Relaxed crystal structures

YAl (Cmcm), relaxed in PBE:
{"group": "Cmcm", "cell": {"a": 3.895, "b": 11.564, "c": 4.399}, "sites": [["Y", "4c", 0, 0.1513, 0.25], ["Al", "4c", 0, 0.4312, 0.25]]}

YCo (Cmcm), relaxed in PBE:
{"group": "Cmcm", "cell": {"a": 4.095, "b": 10.19, "c": 3.927}, "sites": [["Y", "4c", 0, 0.1448, 0.25], ["Co", "4c", 0, 0.4467, 0.25]]}

CaZn (Cmcm), relaxed in PBE:
{"group": "Cmcm", "cell": {"a": 4.218, "b": 11.378, "c": 4.431}, "sites": [["Ca", "4c", 0, 0.1458, 0.25], ["Zn", "4c", 0, 0.4362, 0.25]]}

SrRh (Cmcm), relaxed in PBE:
{"group": "Cmcm", "cell": {"a": 4.721, "b": 10.477, "c": 4.546}, "sites": [["Sr", "4c", 0, 0.1447, 0.25], ["Rh", "4c", 0, 0.4587, 0.25]]}

BaMg (Cmcm), relaxed in PBE:
{"group": "Cmcm", "cell": {"a": 4.422, "b": 13.789, "c": 5.687}, "sites": [["Ba", "4c", 0, 0.1511, 0.25], ["Mg", "4c", 0, 0.4372, 0.25]]}

ScAl (Cmcm), relaxed in PBE:
{"group": "Cmcm", "cell": {"a": 3.345, "b": 11.099, "c": 4.361}, "sites": [["Sc", "4c", 0, 0.1617, 0.25], ["Al", "4c", 0, 0.4302, 0.25]]}

LuAl (Cmcm), relaxed in PBE:
{"group": "Cmcm", "cell": {"a": 3.586, "b": 11.409, "c": 4.427}, "sites": [["Lu", "4c", 0, 0.1581, 0.25], ["Al", "4c", 0, 0.4316, 0.25]]}

BaZn (Cmcm), relaxed in PBE:
{"group": "Cmcm", "cell": {"a": 5.271, "b": 11.647, "c": 4.633}, "sites": [["Ba", "4c", 0, 0.1473, 0.25], ["Zn", "4c", 0, 0.4508, 0.25]]}

CsK (Cmcm), relaxed in PBE:
{"group": "Cmcm", "cell": {"a": 5.116, "b": 18.785, "c": 7.913}, "sites": [["Cs", "4c", 0, 0.1686, 0.25], ["K", "4c", 0, 0.4354, 0.25]]}
